Relaxed structures: amorphous SiO2/HfO2 with an oxide layer of 75% Pm and 25% Ga

Each slab has the added oxide between SiO2 below and HfO2 above. Learned potentials melted, quenched and relaxed it. DFT then relaxed only its middle, for up to 12 steps.

A slab (Ga2Hf24O108Pm6Si24), relaxed in r2SCAN:
164
Lattice="10.5 0 0 0 10.5 0 0 0 29" pbc="T T F"
O 10.41 6.859 5.144
O 7.79 6.24 5.153
O 4.939 6.402 5.205
O 6.233 4.165 5.378
O 9.533 4.225 5.484
O 2.525 7.428 5.528
O 0.733 9.463 5.515
O 2.498 0.951 5.693
Si 6.339 5.727 5.708
Si 9.263 5.832 5.736
O 10.414 1.648 5.8
O 7.831 2.153 5.775
O 5.089 1.95 5.937
Si 0.988 7.881 5.864
Si 1.001 0.464 6.141
Si 6.422 2.822 6.246
Si 9.294 2.764 6.209
Si 3.802 6.824 6.32
Si 3.625 1.691 6.605
O 2.949 3.075 7.092
O 6.349 5.993 7.315
O 4.55 7.909 7.285
O 3.467 5.588 7.354
O 9.305 6.053 7.36
O 0.857 7.606 7.466
O 0.977 0.293 7.747
O 1.061 4.887 7.703
O 3.947 0.714 7.838
O 9.174 3.035 7.833
O 6.599 3.22 7.833
O 7.126 8.416 7.79
Si 2.572 4.368 7.966
Si 5.906 7.375 8.02
Si 0.24 6.236 8.096
O 9.079 9.995 8.479
O 6.504 0.295 8.583
Si 7.905 3.385 8.81
Si 7.565 9.588 8.809
Si 0.037 10.451 9.013
Si 4.984 0.682 9.085
O 2.868 4.017 9.507
O 5.368 7.106 9.511
O 7.964 4.856 9.613
O 0.326 6.337 9.692
O 4.851 2.147 9.783
O 0.858 9.37 9.926
O 10.278 1.203 9.993
O 8.005 2.385 10.107
O 7.567 8.94 10.239
O 4.494 10.117 10.19
Si 4.12 3.45 10.382
O 5.255 4.604 10.386
Si 5.102 6.184 10.797
Si 9.097 1.586 11.042
Si 7.804 5.479 11.099
Si 0.085 6.488 11.245
O 8.982 6.572 11.457
Si 1.273 9.274 11.489
O 6.553 6.386 11.581
O 3.829 6.396 11.687
O 2.837 8.936 11.817
Si 4.214 9.838 11.766
O 3.563 3.188 11.88
O 8.428 0.462 11.988
O 0.715 7.774 11.962
O 9.903 2.466 12.186
O 0.667 5.302 12.201
O 8.023 4.376 12.28
Pm 7.526 8.802 12.343
O 0.708 10.371 12.437
O 5.391 9.11 12.516
O 3.766 0.678 12.553
Si 4.181 2.162 12.998
O 5.79 2.252 13.005
Hf 9.918 4.129 13.248
Pm 2.528 6.765 13.443
Ga 6.736 3.661 13.502
Pm 9.842 0.603 13.963
O 5.693 4.988 14.099
O 8.872 9.079 14.242
O 3.529 2.504 14.441
O 8.204 3.052 14.483
O 0.476 3.222 14.827
O 9.474 5.306 14.825
O 4.183 7.778 14.794
O 1.59 0.492 15.129
O 1.202 7.756 15.092
Hf 5.129 6.205 15.452
O 3.146 5.489 15.619
Hf 2.045 2.289 15.696
Pm 9.51 7.548 15.687
Pm 2.661 9.196 15.979
Hf 9.164 3.619 16.078
O 6.996 6.451 16.207
O 9.506 1.605 16.323
O 3.003 3.274 17.333
O 9.167 5.602 17.428
O 8.904 9.077 17.413
Hf 2.938 5.26 17.547
O 1.391 1.485 17.582
O 7.771 3.534 17.596
O 4.967 5.751 17.642
O 1.02 9.41 17.625
O 4.445 9.609 17.657
Hf 10.071 0.452 17.835
Hf 7.078 5.559 17.985
O 0.95 4.634 18.097
O 2.643 7.154 18.387
Si 10.165 5.463 18.707
O 8.142 0.632 18.764
O 7.083 7.268 18.975
O 5.908 1.938 19.128
Hf 1.617 2.769 19.073
Hf 4.603 0.347 19.156
O 10.107 2.088 19.203
O 10.468 6.931 19.23
Pm 4.758 7.749 19.192
Hf 8.12 9.068 19.192
Hf 8.034 2.549 19.345
Hf 1.29 8.436 19.29
O 3.274 1.792 19.611
Ga 4.716 3.307 19.579
O 3.164 4.417 19.682
O 6.36 4.413 19.733
O 9.494 4.504 19.803
O 10.034 9.623 19.816
O 6.184 9.666 19.826
O 3.043 9.511 19.87
O 1.179 3.138 21.455
O 4.677 3.137 21.455
O 8.178 3.137 21.456
O 1.176 8.388 21.456
O 4.678 8.388 21.458
O 8.178 8.388 21.458
O 1.181 5.663 21.648
O 1.179 0.413 21.651
O 4.681 0.412 21.651
O 8.178 0.412 21.655
O 4.678 5.662 21.651
O 8.179 5.661 21.654
Hf 2.929 4.548 21.94
Hf 6.427 4.549 21.94
Hf 9.93 4.549 21.939
Hf 2.928 9.8 21.94
Hf 6.428 9.799 21.945
Hf 9.929 9.798 21.942
Hf 1.18 1.885 23.038
Hf 4.679 1.883 23.038
Hf 8.178 1.884 23.04
Hf 1.18 7.133 23.038
Hf 4.678 7.133 23.041
Hf 8.18 7.133 23.041
O 2.928 3.177 23.411
O 6.425 3.176 23.41
O 9.929 3.175 23.409
O 2.925 8.427 23.41
O 6.428 8.426 23.416
O 9.929 8.423 23.413
O 2.93 0.737 23.465
O 6.428 0.736 23.469
O 9.929 0.736 23.465
O 2.929 5.986 23.467
O 6.427 5.987 23.465
O 9.932 5.984 23.464

A slab (Ga2Hf24O108Pm6Si24), relaxed in r2SCAN:
164
Lattice="10.5 0 0 0 10.5 0 0 0 29" pbc="T T F"
O 7.074 5.351 5.132
O 8.519 3.264 5.203
O 4.987 6.878 5.292
O 9.658 9.838 5.323
O 0.181 1.954 5.471
O 0.359 4.674 5.484
O 10.15 7.222 5.495
O 5.812 2.971 5.57
O 3.707 4.437 5.606
O 2.232 6.563 5.562
O 7.643 7.976 5.572
Si 7.146 3.866 5.8
Si 6.57 6.749 5.782
Si 9.993 3.36 5.894
Si 3.713 6.039 5.955
Si 9.18 8.419 5.999
Si 0.029 0.477 6.123
Si 0.732 6.16 6.063
O 3.584 1.677 6.215
Si 4.358 3.107 6.304
O 1.559 10.446 6.331
Si 2.772 0.63 7.173
O 7.267 3.893 7.425
O 6.54 6.491 7.371
O 9.819 3.483 7.506
O 9.779 0.637 7.567
O 3.912 6.239 7.559
O 9.44 8.628 7.618
O 0.684 6.24 7.693
O 3.672 9.899 7.775
O 4.418 3.445 7.874
O 2.139 1.494 8.402
Si 8.556 4.02 8.38
Si 5.299 6.483 8.382
Si 9.726 9.904 8.644
O 8.817 5.601 8.703
O 5.255 8.007 8.942
Si 10.345 6.119 9.094
Si 4.157 9.194 9.171
Si 4.346 3.908 9.387
O 5.29 5.3 9.549
O 0.616 10.126 9.484
O 8.365 3.13 9.68
Si 1.378 1.074 9.824
O 8.53 9.673 9.753
O 2.851 4.084 9.909
O 9.942 7.512 9.913
O 2.906 8.497 9.937
O 4.857 10.407 9.992
O 4.937 2.626 10.15
O 0.648 5.292 10.199
O 0.092 1.984 10.267
Si 8.538 8.158 10.279
O 2.698 1.101 10.838
Si 4.358 1.236 10.777
Si 9.169 2.464 10.944
O 7.351 7.442 10.906
Si 1.987 4.853 11.08
O 2.975 6.146 11.338
Si 2.925 7.795 11.443
O 7.972 1.543 11.628
O 9.437 3.703 11.973
O 4.452 8.129 12.004
O 5.21 1.321 12.155
Pm 6.032 6.294 12.339
O 1.691 8.228 12.315
O 1.719 4.044 12.414
Si 6.668 1.974 12.589
O 6.833 3.706 12.577
O 0.304 1.075 12.787
Si 8.368 4.189 13.126
O 8.173 5.781 13.276
O 6.582 9.154 13.554
Ga 4.822 8.814 13.725
Pm 0.779 9.677 13.791
O 6.743 1.632 14.125
Pm 0.692 2.652 14.052
O 9.145 8.732 14.111
O 5.161 6.927 14.313
O 8.987 3.461 14.433
O 3.348 9.2 14.601
Si 7.68 9.098 14.764
Pm 9.472 6.699 15.314
O 0.983 0.753 15.556
Pm 2.889 7.137 15.632
O 7.398 7.733 15.668
O 0.884 8.394 15.821
O 7.73 10.334 15.812
O 0.956 5.543 15.875
Ga 6.174 6.285 15.915
Pm 7.3 2.563 16
O 7.724 5.134 16.143
O 4.513 5.377 16.188
Hf 1.165 9.983 17.067
O 3.043 8.896 17.409
O 8.788 1.684 17.495
O 6.008 1.199 17.672
O 9.573 6.631 17.729
O 2.709 0.911 17.802
O 6.196 3.858 17.802
O 2.7 6.402 17.834
O 6.073 9.138 17.763
O 9.731 9.563 17.767
Hf 0.884 5.323 17.854
O 6.158 6.421 17.882
Hf 7.825 10.313 17.869
Hf 4.434 10.279 18.131
O 2.313 3.891 18.153
O 9.858 4.066 18.242
Hf 4.343 5.025 18.181
Hf 7.925 5.128 18.253
O 1.088 8.972 19.223
Hf 2.672 2.26 19.276
Hf 9.424 2.366 19.278
Hf 6.118 2.464 19.317
Hf 2.693 7.79 19.325
Hf 6.18 7.807 19.343
Hf 9.77 7.99 19.262
O 7.941 8.883 19.421
O 4.373 3.51 19.532
O 4.377 8.921 19.647
O 0.786 1.575 19.691
O 7.824 3.628 19.662
O 0.869 6.413 19.713
O 4.403 1.049 19.777
O 7.82 1.038 19.751
O 4.401 6.346 19.775
O 7.857 6.404 19.81
O 2.612 2.299 21.437
O 6.117 2.296 21.437
O 9.615 2.299 21.44
O 2.612 7.55 21.439
O 6.117 7.546 21.434
O 9.618 7.547 21.434
O 2.616 5.02 21.633
O 6.115 5.019 21.627
O 9.616 5.019 21.636
O 2.615 10.271 21.636
O 6.116 10.268 21.63
O 9.615 10.27 21.631
Hf 0.864 0.886 21.922
Hf 4.366 0.883 21.919
Hf 7.866 0.885 21.921
Hf 0.866 6.135 21.922
Hf 4.366 6.134 21.918
Hf 7.866 6.133 21.917
Hf 2.615 3.547 23.023
Hf 6.115 3.548 23.02
Hf 9.615 3.548 23.026
Hf 2.614 8.798 23.024
Hf 6.116 8.796 23.02
Hf 9.614 8.797 23.02
O 0.865 2.253 23.397
O 4.365 2.251 23.391
O 7.866 2.253 23.396
O 0.866 4.696 23.45
O 4.366 4.693 23.445
O 7.862 4.696 23.447
O 0.863 7.503 23.397
O 4.367 7.5 23.392
O 7.867 7.502 23.39
O 0.862 9.945 23.448
O 4.366 9.943 23.446
O 7.864 9.944 23.447

A slab (Ga2Hf24O108Pm6Si24), relaxed in r2SCAN:
164
Lattice="10.5 0 0 0 10.5 0 0 0 29" pbc="T T F"
O 1.726 0.815 5.237
O 8.563 4.352 5.291
O 4.494 1.259 5.436
O 8.873 7.211 5.37
O 9.904 9.843 5.358
O 7.326 1.817 5.561
O 9.898 2.016 5.595
O 2.766 3.223 5.618
O 5.592 3.574 5.842
Si 0.227 0.651 5.899
Si 2.967 1.622 5.929
Si 8.208 5.837 5.947
O 6.58 5.995 5.899
Si 8.563 2.838 5.976
Si 5.797 2.002 6.104
O 1.761 5.754 6.123
Si 9.53 8.482 6.186
Si 2.728 4.519 6.572
Si 5.654 4.928 6.708
O 0.451 7.987 6.74
O 4.114 5.325 6.833
Si 1.43 6.865 7.274
O 8.553 8.902 7.399
O 0.432 0.506 7.515
O 2.876 1.287 7.524
O 8.64 5.703 7.518
O 8.455 3.114 7.59
O 5.712 1.647 7.675
O 2.737 7.598 7.904
O 2.188 3.916 7.987
O 6.353 4.644 8.154
Si 7.969 4.474 8.364
Si 1.719 0.686 8.499
O 0.811 6.047 8.526
O 6.681 10.021 8.817
Si 8.082 9.222 8.897
Si 6.325 1.09 9.019
O 2.154 9.771 9.071
Si 1.39 4.662 9.158
Si 2.717 8.331 9.398
O 7.665 1.813 9.613
O 0.126 3.84 9.748
O 1.445 1.6 9.785
O 7.931 7.884 9.835
O 9.088 10.159 9.762
O 8.259 4.645 9.918
O 4.176 8.473 10.107
O 5.218 1.238 10.19
O 2.305 5.164 10.409
O 1.816 7.7 10.614
Si 8.532 0.893 10.667
Si 9.631 4.612 10.775
O 10.37 6.041 11.066
O 9.785 1.589 11.346
Si 1.471 6.283 11.316
Si 0.951 1.587 11.356
Si 7.718 7.739 11.442
O 7.301 0.468 11.704
Si 5.716 0.879 11.687
O 6.117 7.99 11.692
Si 4.639 8.645 11.651
O 7.658 6.186 12.005
O 1.482 0.289 12.113
O 1.404 2.96 12.058
O 4.732 10.18 12.185
O 9.211 4.114 12.262
O 8.637 8.555 12.442
O 5.476 2.06 12.705
O 1.863 5.901 12.84
O 3.831 7.889 12.806
Pm 5.306 6.001 13.036
Si 8.501 5.299 13.146
Ga 2.139 4.074 13.233
O 4.051 4.091 13.321
Si 4.575 2.639 13.926
O 9.479 6.254 13.94
Pm 2.368 9.891 13.852
O 7.261 4.728 13.995
O 3.199 1.876 14.303
Hf 9.03 8.42 14.437
O 0.576 8.493 14.465
O 6.744 8.56 14.942
O 1.572 4.091 14.984
O 5.62 2.642 15.153
O 5.141 6.118 15.159
O 8.926 10.324 15.173
Pm 0.905 6.427 15.488
O 1.423 0.643 15.599
Ga 1.95 2.485 15.806
Pm 6.749 0.449 15.854
O 4.186 9.795 15.949
Pm 6.531 4.479 16.154
O 9.231 7.342 16.188
Hf 5.225 7.891 16.159
O 3.11 7.213 16.611
Hf 10.08 0.52 16.728
O 8.392 1.679 16.95
O 0.54 2.367 17.168
Hf 2.976 0.178 17.305
O 3.142 2.186 17.276
O 6.387 6.637 17.302
O 6.535 9.234 17.473
O 1.259 9.712 17.619
O 6.294 2.693 17.74
O 0.953 5.934 17.772
O 9.243 9.53 17.843
Hf 8.25 7.766 17.851
O 8.317 5.76 18.454
Hf 2.886 6.586 18.461
O 4.353 0.312 18.74
O 4.375 5.09 18.658
Hf 7.999 2.271 18.882
O 4.537 7.792 18.915
O 9.767 1.003 19.115
Hf 0.743 2.459 19.183
Pm 4.602 2.743 19.175
Hf 6.151 5.949 19.246
O 9.538 3.647 19.26
Hf 10.22 5.626 19.303
Hf 0.241 9.399 19.296
Hf 5.682 9.459 19.289
O 9.711 7.634 19.366
O 6.946 0.721 19.732
O 1.782 0.768 19.725
O 1.66 4.237 19.736
O 1.795 7.798 19.714
O 6.793 4.086 19.792
O 7.003 7.796 19.759
O 0.447 2.462 21.375
O 5.697 2.462 21.381
O 0.445 5.964 21.376
O 5.695 5.965 21.381
O 0.445 9.462 21.376
O 5.694 9.463 21.382
O 2.976 2.463 21.574
O 8.224 2.464 21.578
O 2.974 5.963 21.575
O 8.222 5.966 21.579
O 2.973 9.463 21.575
O 8.222 9.464 21.578
Hf 1.862 0.713 21.859
Hf 7.111 0.714 21.866
Hf 1.863 4.211 21.859
Hf 7.113 4.214 21.865
Hf 1.861 7.713 21.859
Hf 7.109 7.714 21.868
Hf 4.448 2.462 22.965
Hf 9.7 2.463 22.963
Hf 4.446 5.962 22.965
Hf 9.698 5.964 22.962
Hf 4.445 9.463 22.966
Hf 9.698 9.463 22.962
O 0.493 0.714 23.33
O 5.742 0.713 23.338
O 0.494 4.211 23.33
O 5.742 4.212 23.335
O 0.493 7.714 23.333
O 5.741 7.713 23.34
O 3.3 0.714 23.388
O 8.553 0.714 23.391
O 3.302 4.213 23.389
O 8.554 4.216 23.39
O 3.3 7.713 23.387
O 8.553 7.715 23.391

A slab (Ga2Hf24O108Pm6Si24), relaxed in r2SCAN:
164
Lattice="10.5 0 0 0 10.5 0 0 0 29" pbc="T T F"
O 9.453 1.031 5.191
O 2.692 1.472 5.204
O 0.976 9.902 5.183
O 3.265 4.152 5.426
O 4.354 6.725 5.449
O 9.105 8.671 5.39
O 3.424 9.337 5.376
O 8.498 3.562 5.573
Si 9.963 10.041 5.702
O 0.69 3.065 5.821
Si 2.359 10.477 5.798
O 5.934 4.643 5.861
O 8.193 6.123 5.917
Si 9.647 2.476 5.986
Si 2.338 2.895 5.954
Si 4.397 5.188 6.064
Si 4.208 8.184 6.196
Si 7.524 4.675 6.301
Si 8.807 7.499 6.523
O 5.645 8.907 6.475
O 9.979 10.101 7.325
O 2.252 0.192 7.43
O 10.143 7.243 7.386
O 9.347 2.107 7.549
O 2.799 2.696 7.51
O 3.351 7.867 7.549
O 3.961 5.355 7.632
O 7.769 8.031 7.63
O 7.481 0.161 7.676
Si 6.704 9.219 7.66
O 7.533 4.379 7.887
Si 9.003 0.622 8.106
Si 2.952 1.328 8.375
Si 3.072 6.487 8.385
O 1.5 6.109 8.518
O 4.458 0.77 8.639
Si 10.492 6.554 8.818
O 5.906 9.145 9.053
O 9.963 5.068 9.303
Si 7.042 3.844 9.37
O 5.491 3.29 9.547
O 9.459 0.632 9.643
O 2.063 1.462 9.702
O 7.77 2.436 9.755
O 3.763 6.79 9.848
Si 4.854 10.138 9.754
O 10.146 7.522 10.094
O 3.55 9.351 10.34
O 7.305 4.98 10.502
Si 8.922 1.776 10.688
O 1.606 3.904 10.709
Si 0.056 4.428 10.683
O 5.63 0.671 10.777
Si 5.297 2.326 10.865
Si 2.136 2.372 11.024
Si 4.056 7.914 11.012
O 9.734 3.114 11.097
O 3.741 2.426 11.392
O 5.467 8.441 11.584
Si 9.764 7.124 11.664
O 10.409 5.596 11.826
O 8.133 6.998 11.873
O 8.773 0.854 11.995
Si 7.174 5.636 11.99
O 6.241 2.737 12.067
O 1.235 1.815 12.229
O 3.288 7.215 12.319
O 5.6 5.842 12.36
Pm 6.73 10.039 12.636
O 10.367 8.161 12.734
Hf 10.421 0.253 13.231
Si 4.204 6.099 13.181
O 3.565 4.646 13.325
O 7.759 4.81 13.257
O 1.83 10.018 13.329
O 5.094 0.489 13.743
Pm 5.029 2.953 13.892
Ga 3.296 0.291 14.142
Pm 1.432 3.488 14.127
O 8.494 10.194 14.222
O 10.303 1.733 14.533
O 4.401 6.838 14.544
Pm 1.535 7.981 14.458
O 3.043 2.057 14.56
O 1.683 5.778 14.873
Hf 7.879 4.558 15.203
O 7.748 2.517 15.366
O 3.307 9.445 15.463
O 0.23 9.754 15.572
Hf 8.833 0.896 15.736
O 5.797 4.195 15.687
O 9.691 5.195 15.706
O 7.398 6.473 15.99
O 1.335 3.395 16.478
Pm 5.179 6.289 16.462
Hf 1.289 5.436 16.74
O 0.491 7.325 16.828
Si 3.781 9.539 16.995
Hf 8.997 6.535 17.187
O 4.312 0.536 17.397
O 3.201 5.276 17.419
O 7.575 0.868 17.479
O 10.041 0.985 17.463
Pm 6.286 2.668 17.459
O 4.802 8.362 17.5
Hf 0.414 9.427 17.509
O 7.804 4.446 17.569
O 8.939 8.545 17.581
O 2.444 8.85 17.816
Hf 0.824 2.473 18.146
O 10.391 4.957 18.27
O 1.813 0.752 18.411
O 4.588 2.962 18.949
Hf 8.629 0.894 19.202
Hf 3.556 1.165 19.223
O 8.348 6.527 19.248
Hf 8.76 4.352 19.301
Hf 3.584 4.721 19.314
O 4.923 6.225 19.323
Hf 3.704 7.893 19.305
O 9.848 2.623 19.481
Ga 8.614 8.448 19.468
O 10.05 9.777 19.464
O 7.362 2.741 19.669
O 2.137 3.022 19.654
O 2.289 6.423 19.705
O 3.961 9.814 19.782
O 7.379 9.833 19.809
O 3.238 1.117 21.391
O 8.488 1.116 21.392
O 3.237 4.61 21.389
O 8.487 4.612 21.394
O 3.236 8.115 21.386
O 8.485 8.114 21.392
O 0.71 1.119 21.587
O 5.96 1.111 21.581
O 0.708 4.614 21.585
O 5.959 4.608 21.585
O 0.708 8.115 21.587
O 5.958 8.11 21.583
Hf 1.827 2.867 21.875
Hf 7.077 2.861 21.874
Hf 1.822 6.364 21.87
Hf 7.073 6.36 21.874
Hf 1.824 9.867 21.873
Hf 7.075 9.862 21.873
Hf 4.492 1.11 22.974
Hf 9.74 1.116 22.978
Hf 4.489 4.608 22.975
Hf 9.74 4.613 22.978
Hf 4.486 8.11 22.972
Hf 9.737 8.113 22.977
O 3.192 6.365 23.342
O 8.442 6.367 23.349
O 3.194 9.861 23.346
O 8.443 9.864 23.349
O 0.388 2.867 23.403
O 3.196 2.865 23.35
O 5.638 2.857 23.399
O 8.446 2.864 23.35
O 0.384 6.363 23.399
O 5.633 6.358 23.398
O 0.385 9.866 23.398
O 5.636 9.86 23.396

A slab (Ga2Hf24O108Pm6Si24), relaxed in r2SCAN:
164
Lattice="10.5 0 0 0 10.5 0 0 0 29" pbc="T T F"
O 9.097 1.572 5.09
O 8.231 4.339 5.179
O 7.171 6.848 5.18
O 8.261 9.441 5.236
O 0.413 10.182 5.479
Si 9.341 0.075 5.741
O 3.192 10.084 5.831
Si 8.939 3.014 5.882
O 5.529 4.785 5.851
Si 7.1 5.345 5.861
Si 7.196 8.347 5.868
O 5.653 8.899 5.886
O 5.599 0.946 6.064
O 2.897 3.779 6.303
O 10.487 3.394 6.393
Si 4.717 10.113 6.451
Si 1.708 10.411 6.463
O 1.726 1.472 6.902
O 7.702 2.66 6.906
Si 4.393 4.19 6.909
Si 1.526 3.075 6.967
Si 6.295 1.896 7.203
O 9.164 0.213 7.359
O 7.541 5.536 7.42
O 7.702 8.119 7.397
O 5.116 2.912 7.605
O 1.435 9.415 7.719
O 4.138 5.215 8.142
O 4.487 10.1 8.06
O 6.744 0.899 8.394
Si 7.386 6.855 8.364
O 1.603 3.578 8.5
Si 8.28 0.438 8.679
O 5.848 6.997 8.863
O 8.804 1.89 9.295
Si 1.488 9.363 9.303
Si 4.762 5.947 9.428
O 8.316 6.849 9.667
Si 4.332 10.116 9.661
O 0.663 0.173 9.815
O 0.701 8.06 9.88
O 2.941 9.336 9.941
O 8.65 9.934 9.907
O 4.09 1.159 10.046
Si 1.305 3.682 10.096
O 3.647 6.799 10.214
O 10.225 3.685 10.467
O 5.336 4.846 10.487
O 5.502 9.447 10.525
Si 9.063 2.602 10.702
O 1.845 5.072 10.686
Si 9.925 10.429 10.822
O 1.952 2.446 10.919
Si 8.231 7.022 11.285
Si 3.361 1.716 11.379
Si 2.759 6.185 11.415
O 7.844 3.23 11.527
Si 0.483 7.91 11.49
O 9.637 1.327 11.615
O 9.755 6.96 11.828
O 7.454 8.327 11.81
O 4.359 2.848 11.903
Si 4.862 4.335 11.974
O 7.562 5.774 11.978
O 10.479 9.41 11.968
O 1.832 7.304 12.134
Si 5.967 9.03 12.051
O 2.979 0.583 12.436
O 3.748 5.437 12.477
Si 7.606 4.343 12.722
O 4.944 8.045 12.811
O 6.127 10.3 13.027
O 6.004 4.336 13.129
Pm 0.901 1.457 13.414
O 2.282 3.025 13.858
O 8.644 4.236 13.909
Pm 3.77 9.823 14.338
O 9.46 0.853 14.599
Pm 4.984 6.546 14.688
O 1.533 10.214 14.687
O 3.019 7.752 14.934
Pm 7.412 10.28 14.912
O 3.361 5.045 15.411
O 6.834 1.818 15.486
O 5.661 8.831 15.637
Hf 2.776 3.103 15.696
Ga 2.102 6.392 15.699
O 9.27 8.787 15.667
O 4.078 1.52 15.84
Pm 8.814 2.875 15.763
O 0.801 2.137 15.931
O 0.463 5.534 15.856
O 6.725 5.591 15.893
Pm 8.901 6.586 15.975
Hf 0.076 10.294 16.02
Hf 5.645 1.917 17.166
O 9.305 0.926 17.27
O 4.656 3.73 17.41
O 6.713 0.071 17.524
O 7.188 3.417 17.526
O 2.022 6.73 17.532
O 4.77 6.909 17.48
O 1.973 3.619 17.647
O 1.429 0.172 17.655
O 7.379 7.289 17.66
Hf 5.878 8.679 17.666
Hf 5.983 5.293 17.808
O 9.856 3.774 17.871
Ga 0.759 5.285 17.907
Hf 0.523 2.029 18.088
O 9.758 6.357 18.147
O 4.199 1.577 18.728
O 4.181 9.058 18.651
O 9.514 9.147 18.98
Hf 8.282 0.21 19.052
Hf 3.367 3.565 19.147
Hf 3.206 7.078 19.06
Hf 2.825 10.488 19.133
Hf 8.306 3.42 19.216
Hf 8.594 7.472 19.257
O 4.397 5.316 19.372
O 7.263 5.267 19.505
O 9.592 1.803 19.554
O 1.849 1.895 19.645
O 7.013 1.868 19.603
O 1.771 5.273 19.601
O 6.979 8.906 19.598
O 1.94 8.722 19.689
O 2.983 0.08 21.259
O 8.235 0.088 21.266
O 2.985 3.584 21.26
O 8.235 3.578 21.266
O 2.985 7.082 21.264
O 8.234 7.082 21.265
O 0.456 0.082 21.455
O 5.707 0.084 21.455
O 0.457 3.584 21.457
O 5.707 3.581 21.459
O 0.456 7.083 21.458
O 5.708 7.082 21.459
Hf 1.571 1.833 21.741
Hf 1.573 5.334 21.747
Hf 6.821 5.331 21.749
Hf 1.572 8.833 21.745
Hf 6.822 8.834 21.746
Hf 6.825 1.833 21.751
Hf 4.235 0.081 22.845
Hf 9.488 0.082 22.849
Hf 4.235 3.58 22.847
Hf 9.488 3.581 22.85
Hf 4.236 7.081 22.848
Hf 9.486 7.082 22.849
O 2.941 1.833 23.214
O 8.192 1.835 23.229
O 2.941 5.333 23.222
O 8.192 5.334 23.221
O 2.941 8.836 23.219
O 8.192 8.836 23.219
O 0.136 1.831 23.27
O 5.383 1.83 23.273
O 0.134 5.332 23.273
O 5.383 5.331 23.273
O 0.134 8.833 23.273
O 5.382 8.832 23.27

A slab (Ga2Hf24O108Pm6Si24), relaxed in r2SCAN:
164
Lattice="10.5 0 0 0 10.5 0 0 0 29" pbc="T T F"
O 8.393 4.509 5.047
O 8.244 7.063 5.037
O 7.973 9.884 5.121
O 0.347 5.81 5.258
O 7.394 2.097 5.389
O 5.726 4.216 5.522
O 3.001 4.612 5.551
Si 9.213 5.822 5.573
O 9.852 1.128 5.725
Si 7.237 3.66 5.825
Si 8.248 0.815 5.897
Si 8.273 8.459 5.878
O 0.649 3.451 5.968
Si 1.443 4.853 6.061
O 4.195 2.248 6.158
Si 4.308 3.884 6.245
O 9.821 8.393 6.315
Si 0.405 1.994 6.605
O 1.873 1.411 6.856
O 1.326 9.439 7.125
Si 3.43 1.327 7.245
O 9.158 5.789 7.2
O 7.431 8.527 7.293
O 7.485 3.846 7.438
O 3.8 10.243 7.35
O 7.784 0.582 7.451
O 1.698 5.361 7.592
Si 0.031 8.687 7.718
O 4.382 4.26 7.849
O 3.086 7.684 7.912
O 10.147 2.132 8.001
Si 2.68 9.255 7.973
Si 8.338 4.94 8.296
Si 7.905 9.722 8.332
Si 1.965 6.646 8.531
O 0.535 7.417 8.588
O 3.798 1.893 8.718
O 9.495 9.501 8.662
Si 4.438 3.33 9.2
O 7.342 5.789 9.223
O 9.337 4.253 9.349
Si 10.169 2.872 9.433
O 2.531 9.753 9.527
O 7.028 9.801 9.644
O 5.92 3.585 9.817
O 1.121 3.393 9.9
O 2.066 5.938 9.998
Si 6.408 5.076 10.374
O 9.511 1.889 10.527
O 3.534 3.737 10.501
O 5.1 6.039 10.478
Si 2.097 4.437 10.662
O 0.889 8.392 10.957
Si 2.35 9.023 10.977
O 3.596 7.991 11.064
Ga 6.258 9.608 11.195
Si 4.776 7.075 11.693
O 7.123 4.992 11.79
Pm 10.498 6.771 11.944
O 5.438 0.481 11.961
O 6.054 8.047 11.978
Si 9.887 1.738 12.097
O 1.732 4.668 12.22
O 0.93 1.522 12.34
O 2.473 9.848 12.382
O 9.032 0.483 12.726
O 9.501 3.175 12.825
O 9.159 8.265 12.841
O 4.437 6.283 13.061
Si 5.646 1.08 13.438
O 6.773 2.241 13.507
Pm 2.335 2.656 13.526
O 1.558 7.532 13.454
Si 9.424 9.636 13.592
Si 1.888 9.123 13.728
Pm 6.245 4.604 13.797
O 4.249 1.549 14.143
O 0.459 9.77 14.206
Si 9.67 3.685 14.347
O 4.104 4.084 14.648
O 8.541 4.814 14.623
Pm 2.704 5.927 14.605
O 6.196 10.49 14.561
O 0.684 4.143 14.781
O 2.892 9.338 14.931
O 8.649 9.826 14.997
Hf 7.716 1.268 15.384
O 9.478 2.406 15.362
O 6.419 6.128 15.648
O 2.328 2.437 15.901
Pm 4.798 9.242 15.94
O 6.412 2.69 16.007
Hf 4.426 2.598 16.097
O 10.038 6.802 16.117
O 3.846 7.003 16.145
Hf 8.29 5.915 16.378
Hf 0.716 3.035 16.833
Pm 10.054 9.351 16.794
O 8.2 0.537 17.133
O 4.644 0.752 17.214
Hf 5.123 6.078 17.307
O 0.406 1.066 17.374
O 4.279 4.171 17.438
O 9.384 4.413 17.372
O 1.551 4.922 17.628
O 1.315 7.919 17.691
O 5.667 8.011 17.771
O 8.624 7.69 17.877
O 6.992 5.446 18.112
Hf 0.155 6.296 18.14
O 1.661 2.783 18.753
Ga 8.234 1.01 18.909
O 6.892 2.295 18.962
Hf 5.24 0.821 19.146
Hf 8.131 4.056 19.075
Hf 3.03 4.239 19.062
Hf 7.116 8.075 19.129
O 3.805 6.237 19.155
Hf 0.874 1.037 19.293
Hf 2.547 8.08 19.297
O 1.882 9.93 19.283
O 6.991 10.062 19.368
O 9.67 10.252 19.36
O 9.575 2.416 19.585
O 4.183 2.568 19.601
O 9.279 5.683 19.65
O 4.384 9.623 19.905
O 0.998 6.867 19.96
O 6.171 7.059 20.644
O 8.472 8.05 20.845
O 7.951 3.926 21.086
O 2.822 4.398 21.2
O 5.453 1.016 21.309
O 8.16 1.121 21.338
O 5.35 4.463 21.319
O 2.889 7.868 21.324
Hf 9.247 9.928 21.274
O 2.839 1.018 21.36
O 0.068 4.491 21.543
Hf 9.898 6.487 21.526
Hf 4.33 2.744 21.696
Hf 4.436 6.278 21.726
Hf 9.497 2.689 21.803
O 0.14 0.832 21.867
Hf 4.236 9.957 22.038
O 0.161 8.435 22.073
Hf 7.011 7.699 22.397
O 5.035 8.226 22.527
Hf 6.922 4.391 22.721
O 8.314 6.124 22.733
Hf 1.616 4.494 22.845
O 7.75 9.599 22.836
Hf 6.79 1.078 22.874
Hf 1.715 1.214 23.006
Hf 1.856 7.84 22.982
O 2.962 2.815 23.236
O 5.683 2.83 23.204
O 3.041 6.106 23.245
O 5.884 6.065 23.223
O 0.586 6.249 23.287
O 8.158 2.748 23.355
O 0.485 2.824 23.408
O 2.417 9.795 23.431
O 5.173 0.135 23.613
